Relaxed structures: F-43m InAs(110) on Fd-3m C(110)

3 cells of InAs(110) on 9 of C(110), with [1-12] along [1-1-4]; the film is strained by +1.2% and +1.2% in the plane and −0.9% along its normal. The learned potential PET-MAD placed the film on the substrate, for up to three pairs of terminations. DFT then relaxed up to 6 Å on each side of the interface, with the rest of the substrate held and the rest of the film rigid, and the same atoms of each slab alone.

The interface (33 As, 198 C, 18 H and 33 In atoms), relaxed in r2SCAN+rVV10:
282
Lattice="2.5165 7.1176 0 -10.0658 3.5588 0 0 0 50.4" pbc="T T F"
H -2.518 1.197 6.832
H -0.001 1.197 6.832
H -8.808 3.25 6.833
H -6.292 3.25 6.833
H -3.775 3.25 6.833
H -1.259 3.25 6.833
H -7.551 4.755 6.832
H -5.034 4.755 6.832
H -2.518 4.755 6.832
H -0.001 4.755 6.832
H -8.808 6.809 6.833
H -6.292 6.809 6.833
H -3.775 6.809 6.833
H -1.259 6.809 6.833
H 1.257 6.809 6.833
H -7.551 8.314 6.832
H -5.034 8.314 6.832
H -2.518 8.314 6.832
C -5.033 1.797 7.744
C -2.517 1.797 7.744
C 0 1.797 7.744
C -6.291 2.65 7.744
C -3.775 2.65 7.744
C -1.258 2.65 7.744
C -7.55 5.356 7.744
C -5.033 5.356 7.744
C -2.517 5.356 7.744
C 0 5.356 7.744
C -8.808 6.209 7.744
C -6.291 6.209 7.744
C -3.775 6.209 7.744
C -1.258 6.209 7.744
C 1.258 6.209 7.744
C -7.55 8.915 7.744
C -5.033 8.915 7.744
C -6.291 9.768 7.744
C 0 0.886 8.973
C -8.808 3.561 8.972
C -6.292 3.561 8.972
C -3.775 3.561 8.972
C -1.259 3.561 8.972
C 1.258 3.561 8.972
C -7.55 4.444 8.973
C -5.033 4.444 8.973
C -2.517 4.444 8.973
C 0 4.445 8.973
C -6.292 7.12 8.972
C -3.775 7.12 8.972
C -1.259 7.12 8.972
C 1.258 7.12 8.972
C -7.55 8.003 8.973
C -5.033 8.003 8.973
C -2.517 8.003 8.973
C 0 8.003 8.973
C -2.516 1.778 10.228
C 0 1.778 10.228
C -6.292 2.669 10.228
C -3.775 2.669 10.228
C -1.259 2.669 10.228
C -7.549 5.337 10.228
C -5.033 5.337 10.228
C -2.516 5.337 10.228
C 0 5.337 10.228
C -8.808 6.228 10.228
C -6.292 6.228 10.228
C -3.775 6.228 10.228
C -1.259 6.228 10.228
C 1.258 6.228 10.228
C -7.549 8.896 10.228
C -5.033 8.896 10.228
C -2.516 8.896 10.228
C -6.292 9.786 10.228
C -2.516 0.89 11.483
C 0 0.89 11.483
C -8.808 3.559 11.483
C -6.291 3.559 11.483
C -3.775 3.559 11.483
C -1.258 3.559 11.483
C 1.258 3.559 11.483
C -7.549 4.449 11.483
C -5.033 4.449 11.483
C -2.517 4.449 11.483
C 0 4.449 11.483
C -6.291 7.118 11.483
C -3.775 7.118 11.483
C -1.258 7.118 11.483
C 1.258 7.118 11.483
C -7.549 8.007 11.483
C -5.033 8.007 11.483
C -2.517 8.007 11.483
C -5.033 1.779 12.741
C -2.517 1.779 12.741
C 0 1.779 12.741
C -6.291 2.669 12.741
C -3.775 2.669 12.741
C -1.258 2.669 12.741
C -7.549 5.338 12.741
C -5.033 5.338 12.741
C -2.517 5.338 12.741
C 0 5.338 12.741
C -8.808 6.228 12.741
C -6.291 6.228 12.741
C -3.775 6.228 12.741
C -1.258 6.228 12.741
C 1.258 6.228 12.741
C -7.549 8.897 12.741
C -5.033 8.897 12.741
C -6.291 9.787 12.741
C -2.516 0.89 13.999
C 0 0.89 13.999
C -8.808 3.559 13.999
C -6.291 3.559 13.999
C -3.775 3.559 13.999
C -1.258 3.559 13.999
C 1.258 3.559 13.999
C -7.549 4.449 13.999
C -5.033 4.449 13.999
C -2.517 4.449 13.999
C 0 4.449 13.999
C -6.291 7.118 13.999
C -3.775 7.118 13.999
C -1.258 7.118 13.999
C 1.258 7.118 13.999
C -7.549 8.007 13.999
C -5.033 8.007 13.999
C -2.517 8.007 13.999
C -5.033 1.779 15.257
C -2.517 1.779 15.257
C 0 1.779 15.257
C -6.291 2.669 15.257
C -3.775 2.669 15.257
C -1.258 2.669 15.257
C -7.549 5.338 15.257
C -5.033 5.338 15.257
C -2.517 5.338 15.257
C 0 5.338 15.257
C -8.808 6.228 15.257
C -6.291 6.228 15.257
C -3.775 6.228 15.257
C -1.258 6.228 15.257
C 1.258 6.228 15.257
C -7.549 8.897 15.257
C -5.033 8.897 15.257
C -6.291 9.787 15.257
C -2.516 0.89 16.516
C 0 0.89 16.516
C -8.808 3.559 16.516
C -6.291 3.559 16.516
C -3.775 3.559 16.516
C -1.258 3.559 16.516
C 1.258 3.559 16.516
C -7.549 4.449 16.516
C -5.033 4.449 16.516
C -2.517 4.449 16.516
C 0 4.449 16.516
C -6.291 7.118 16.516
C -3.775 7.118 16.516
C -1.258 7.118 16.516
C 1.258 7.118 16.516
C -7.549 8.007 16.516
C -5.033 8.007 16.516
C -2.517 8.007 16.516
C -2.522 1.772 17.769
C 0.006 1.779 17.781
C -6.291 2.662 17.779
C -3.776 2.661 17.763
C -1.26 2.664 17.777
C -7.552 5.327 17.79
C -5.04 5.331 17.773
C -2.52 5.348 17.761
C 0 5.342 17.774
C -8.807 6.218 17.767
C -6.292 6.219 17.774
C -3.777 6.229 17.776
C -1.26 6.224 17.773
C 1.265 6.236 17.768
C -7.545 8.906 17.765
C -5.026 8.904 17.778
C -2.512 8.89 17.791
C -6.288 9.795 17.789
C -3.771 3.568 18.996
C -1.274 3.579 19.029
C 1.256 3.558 18.994
C -5.041 4.408 19.018
C 0.007 4.443 19.027
C -2.531 4.466 18.999
C 1.267 7.145 19.026
C -6.286 7.156 19.019
C -7.558 7.993 19
C -5.022 8.013 19.024
C -0.001 7.973 19.031
C -0.004 0.921 19.065
C -6.299 3.544 19.056
C -8.819 3.553 19.1
C -7.554 4.438 19.088
C -3.766 7.13 19.056
C -1.246 7.076 19.058
C -2.489 7.999 19.088
C -2.524 1.769 20.209
C -3.72 2.677 20.231
C -5.058 5.335 20.215
C -6.256 6.206 20.187
C 1.276 6.254 20.23
C -7.602 8.882 20.22
C -0.014 1.888 20.348
C -6.277 2.615 20.308
C -1.321 2.656 20.278
C -2.537 5.343 20.304
C -7.525 5.443 20.32
C 0.064 5.358 20.276
C -1.244 6.14 20.343
C -3.837 6.18 20.284
C -8.802 6.259 20.278
C -5.026 8.882 20.314
C -4.992 1.857 20.353
C -6.323 9.689 20.364
As -2.576 3.764 21.542
As 1.274 4.237 21.553
As -4.927 7.41 21.687
In 0.047 0.313 21.833
In -6.335 4.232 21.842
In -1.238 7.682 21.89
In -4.555 9.194 23.969
As -1.266 6.121 24.094
In -2.995 4.095 24.228
In 1.126 5.025 24.249
As -5.585 4.367 24.312
As -7.021 10.354 24.268
In -0.054 1.328 26.24
As -2.504 2.332 26.177
As -8.468 6.939 26.239
In -5.96 6.097 26.263
In -1.675 7.399 26.328
As -4.223 8.064 26.324
In -7.169 2.544 28.378
In -2.974 3.731 28.378
As -5.486 4.6 28.378
In 1.22 4.917 28.378
As -1.292 5.787 28.378
As -7.164 10.531 28.378
In -0.039 1.358 30.511
As -2.55 2.228 30.511
In -5.91 6.103 30.511
As -8.422 6.973 30.511
In -1.716 7.289 30.511
As -4.228 8.159 30.511
In -7.169 2.544 32.645
In -2.974 3.731 32.645
As -5.486 4.6 32.644
In 1.22 4.917 32.645
As -1.292 5.787 32.644
As -7.164 10.531 32.644
In -0.039 1.358 34.778
As -2.55 2.228 34.777
In -5.91 6.103 34.778
As -8.422 6.973 34.777
In -1.716 7.289 34.778
As -4.228 8.159 34.777
In -7.169 2.544 36.911
In -2.974 3.731 36.911
As -5.486 4.6 36.911
In 1.22 4.917 36.911
As -1.292 5.787 36.911
As -7.164 10.531 36.911
In -0.04 1.378 39.008
In -5.912 6.123 39.008
In -1.718 7.309 39.008
As -2.554 2.256 39.064
As -8.426 7.002 39.064
As -4.232 8.188 39.064
As -5.474 4.587 41.144
As -1.28 5.773 41.144
As -7.152 10.518 41.144
In -7.157 2.538 41.258
In -2.963 3.724 41.258
In 1.231 4.911 41.258
In -0.153 1.771 42.811
In -6.024 6.516 42.811
In -1.83 7.702 42.811
As -2.595 2.405 43.536
As -8.467 7.15 43.536
As -4.273 8.336 43.536

The strained slab of F-43m InAs(110) alone (33 As and 33 In atoms), relaxed in r2SCAN+rVV10:
66
Lattice="2.5165 7.1176 0 -10.0658 3.5588 0 0 0 35.84" pbc="T T F"
As -2.626 2.292 7.019
As -8.498 7.037 7.019
As -4.303 8.223 7.019
In -0.184 1.665 7.747
In -6.056 6.41 7.747
In -1.862 7.596 7.747
In -2.997 3.6 9.297
In 1.197 4.786 9.297
In -4.675 9.531 9.297
As -5.508 4.472 9.414
As -1.314 5.658 9.414
As -7.186 10.403 9.414
In -0.07 1.257 11.548
As -2.584 2.14 11.497
In -5.942 6.002 11.548
As -8.456 6.886 11.497
In -1.748 7.188 11.548
As -4.262 8.072 11.497
In -3.006 3.612 13.653
As -5.518 4.481 13.653
In 1.188 4.798 13.653
As -1.324 5.668 13.653
In -4.684 9.543 13.653
As -7.195 10.413 13.653
In -0.07 1.239 15.787
As -2.582 2.109 15.786
In -5.942 5.984 15.787
As -8.454 6.854 15.786
In -1.748 7.171 15.787
As -4.26 8.04 15.786
In -3.006 3.612 17.92
As -5.518 4.481 17.92
In 1.188 4.798 17.92
As -1.324 5.668 17.92
In -4.684 9.543 17.92
As -7.195 10.413 17.92
In -0.07 1.239 20.053
As -2.582 2.109 20.053
In -5.942 5.984 20.053
As -8.454 6.854 20.053
In -1.748 7.171 20.053
As -4.26 8.04 20.053
In -3.006 3.612 22.186
As -5.518 4.481 22.186
In 1.188 4.798 22.186
As -1.324 5.668 22.186
In -4.684 9.543 22.186
As -7.195 10.413 22.186
In -0.072 1.259 24.284
As -2.586 2.138 24.34
In -5.944 6.004 24.284
As -8.458 6.883 24.34
In -1.75 7.19 24.284
As -4.264 8.069 24.34
As -5.506 4.468 26.42
As -1.312 5.654 26.42
As -7.183 10.399 26.42
In -2.995 3.606 26.533
In 1.199 4.792 26.533
In -4.672 9.537 26.533
In -0.184 1.652 28.087
In -6.056 6.397 28.087
In -1.862 7.584 28.087
As -2.627 2.286 28.811
As -8.499 7.032 28.811
As -4.305 8.218 28.811
